Relaxed structures from a DFT study of an O vacancy in a stack of amorphous Al2O3 between W(110) electrodes with 6.2 more O per nm²

They can include metastable forms and reference structures, such as a clean host or a free molecule. Learned potentials proposed many of the starting structures, and made any amorphous part.

A periodic cell (Al66O112W80), relaxed in HSE06:
258
Lattice="10.3903 0 0 -0.9665 10.9352 0 0.2203 -0.4904 27.9733" pbc="T T T"
W 0.666 0.26 0.013
W 5.731 1.499 -0.001
W 0.184 5.725 0.015
W 5.063 9.605 0.023
W 2.436 10.27 0.003
W 3.179 2.235 0.143
W 0.554 2.861 0.072
W 5.689 4.174 0.096
W 5.227 6.965 0.053
W 2.682 7.646 0.092
W 8.979 10.073 2.143
W 4.636 0.486 2.21
W 1.988 1.176 2.236
W 9.679 1.888 2.189
W 7.068 2.537 2.222
W 4.365 3.237 2.243
W 1.706 3.944 2.197
W 9.445 4.628 2.174
W 6.798 5.265 2.197
W 1.468 6.669 2.204
W 9.226 7.346 2.182
W 6.564 8.008 2.158
W 1.243 9.396 2.184
W 6.301 10.724 2.164
W 4.132 5.962 2.258
W 3.895 8.695 2.263
W 0.747 0.154 4.431
W 8.496 0.837 4.431
W 0.507 2.896 4.446
W 8.229 3.586 4.449
W 0.255 5.629 4.433
W 8.003 6.308 4.42
W 0.01 8.374 4.426
W 7.752 9.044 4.407
W 5.095 9.724 4.438
W 5.821 1.522 4.46
W 3.167 2.194 4.459
W 5.597 4.253 4.471
W 2.924 4.939 4.461
W 5.348 6.976 4.462
W 2.666 7.685 4.465
W 2.428 10.408 4.48
W 9.213 7.347 6.626
W 6.534 8.014 6.625
W 6.304 10.773 6.63
W 4.625 0.508 6.733
W 9.683 1.887 6.687
W 7.059 2.559 6.681
W 4.365 3.225 6.698
W 1.687 3.92 6.663
W 9.444 4.619 6.701
W 6.798 5.278 6.747
W 4.119 5.977 6.7
W 1.466 6.645 6.657
W 3.86 8.709 6.703
W 1.243 9.413 6.719
W 8.963 10.108 6.669
W 1.963 1.176 6.751
W 7.81 9.094 8.733
W 3.146 2.221 8.835
W 2.838 4.884 8.834
W -0.066 8.333 8.76
W 5.274 9.744 8.772
W 8.446 0.995 8.89
W 5.741 1.543 8.907
W 5.611 4.16 8.875
W 0.16 5.728 8.89
W 7.979 6.471 8.895
W 5.335 7.119 8.879
W 2.573 7.688 8.926
W 0.733 0.216 9.039
W 0.49 2.868 8.992
W 8.22 3.662 8.996
W 2.386 10.305 9.127
O 4.441 5.239 10.119
O 1.821 6.059 10.129
O 6.777 0.43 10.225
O 9.283 9.489 10.185
O 2.128 3.466 10.258
O 10.079 4.214 10.321
O 4.193 1.157 10.42
O 10.006 1.381 10.416
O 6.735 6.635 10.409
O 7.029 3.885 10.544
O 2 -0.173 10.582
O 2.678 8.899 10.824
Al 4.388 8.371 10.968
Al 1.09 4.33 11.63
Al 4.264 5.318 11.848
Al 6.897 -0.036 11.9
Al 1.225 9.569 11.921
Al 8.769 9.616 11.897
O 8.601 -0.03 12.171
Al 4.022 1.068 12.219
O 4.91 6.948 12.158
Al 6.846 6.89 12.194
O 8.26 7.999 12.177
O 5.306 9.292 12.194
Al 9.735 1.551 12.288
Al 7.191 3.959 12.395
O 0.769 2.74 12.493
O 5.333 4.154 12.523
O 0.729 7.931 12.456
O 2.692 5.243 12.569
O 7.955 5.56 12.608
O 8.275 2.545 12.692
O 0.32 5.538 12.68
Al 9.452 6.737 12.743
O -0.299 10.289 12.836
O 5.712 0.849 12.9
O 2.401 10.495 12.952
O 3.425 2.463 13.174
Al 1.765 6.673 13.161
Al 4.974 8.216 13.634
O 3.207 8.011 13.806
Al 1.758 2.445 13.906
O 6.427 7.259 14.044
Al 4.871 3.366 14.089
O 9.84 1.207 14.152
O 6.746 3.648 14.3
Al 8.33 2.123 14.475
O 9.291 7.254 14.474
Al 2.481 9.495 14.461
Al 0.565 -0.22 14.702
Al 5.693 0.341 14.653
O 5.292 9.56 14.806
O 1.935 1.022 14.94
O 1.532 6.477 15.002
O 0.895 9.205 15.064
O 4.805 1.893 15.207
O 1.413 3.634 15.226
Al 7.71 7.304 15.244
O 4.062 4.479 15.319
O 7.124 1.14 15.404
Al 0.261 7.64 15.535
O 8.903 3.421 15.571
Al 2.38 5.058 15.565
O 3.257 10.563 15.648
Al 7.46 4.391 15.745
Al 3.261 1.062 16.116
O 7.88 5.953 16.346
O 7.315 8.647 16.333
Al 0.029 3.54 16.427
Al 5.641 9.106 16.502
Al 6.068 2.006 16.669
O 6.215 3.745 16.759
Al 8.831 9.469 16.828
Al 4.575 4.272 17.12
O 9.751 7.828 17.07
O 4.475 8.005 17.149
O 0.175 5.109 17.248
O 2.821 5.228 17.31
O 4.298 2.247 17.474
O 0.152 2.264 17.498
O 2.333 0.66 17.651
Al 9.076 6.168 17.93
O 5.423 10.18 17.906
O 7.093 1.688 18.042
O 9.378 -0.302 18.14
Al 3.775 6.737 18.144
Al 0.525 0.779 18.202
O 5.176 5.583 18.21
O 2.444 8.286 18.434
O 8.184 4.538 18.623
Al 1.442 5.289 18.628
Al 3.931 9.33 18.616
Al 7.738 0.216 18.814
Al 3.529 1.294 18.791
O 7.83 6.891 19.134
Al 7.691 2.937 19.171
Al 6.642 5.373 19.276
O 0.224 6.478 19.282
Al 1.01 8.117 19.471
O 4.225 -0.119 19.627
O 2.914 6.065 19.585
O 0.029 9.48 19.711
O 6.104 3.581 19.763
O 0.953 1.153 19.917
O 0.944 4.112 19.853
O 4.602 8.254 19.928
O 8.533 1.609 19.966
O 3.348 2.561 19.983
Al 1.629 2.652 20.49
O 6.294 10.497 20.501
Al 3.365 7.225 20.823
Al -0.161 5.243 20.892
Al 7.875 7.122 20.904
Al 0.948 -0.308 20.974
Al 4.867 3.18 20.989
O 6.481 5.986 21.017
O 1.804 8.003 21.114
Al 5.569 9.045 21.251
Al 8.371 0.663 21.423
O 9.03 4.103 21.415
Al 4.071 0.066 21.466
O 9.481 6.815 21.55
O 3.956 4.532 21.809
O 9.819 -0.272 21.901
O 4.881 1.6 21.887
O 7.193 8.469 21.878
O 2.341 0.201 21.997
O 1.164 5.577 22.07
O 4.085 9.66 22.131
O 1.705 2.802 22.243
O 4.366 7.129 22.282
O 6.189 3.746 22.359
Al 5.404 5.537 22.413
Al 0.74 7.334 22.41
O 7.631 1.721 22.618
Al 7.943 3.503 22.553
Al 2.363 4.425 22.575
Al 8.491 9.156 23.142
O -0.09 8.701 23.207
Al 5.933 2.037 23.297
Al 1.571 1.367 23.472
Al 3.67 8.427 23.515
O 2.168 7.28 23.759
O 5.934 5.84 24.09
O 7.611 10.426 24.195
O 5.751 0.508 24.273
O 3.134 1.672 24.323
O 0.048 2.157 24.255
O 8.062 3.804 24.309
O 2.62 4.575 24.301
O 8.161 7.789 24.367
O 5.319 8.644 24.386
O 2.587 9.684 24.402
O 0.983 -0.059 24.488
O 5.32 3.138 24.653
O -0.086 5.341 24.701
Al 0.828 9.258 24.762
Al 4.112 0.324 24.932
Al 6.529 7.311 24.934
Al 5.975 10.272 24.858
Al 3.589 3.272 25.045
Al 9.726 3.628 24.964
Al 1.59 6.054 24.963
Al 9.792 0.575 25.135
Al 6.527 4.467 25.243
Al 9.227 6.713 25.413
O 0.427 7.602 25.587
O 7.664 5.847 25.877
O 8.681 1.572 26.201
O 6.887 -0.348 26.631
O 2.769 3.024 26.585
O 5.101 4.874 26.572
O 2.178 5.754 26.64
O 8.786 10.193 26.585
O 4.283 0.499 26.681
O 10.197 3.599 26.706
O 6.347 7.927 26.661
O 1.049 9.666 26.656
W 0.251 7.87 27.76
W 8.64 0.364 27.882
W 8.365 2.93 27.85
W 8.22 5.791 27.911
W 8.119 8.435 27.933
W 3.226 4.482 27.952
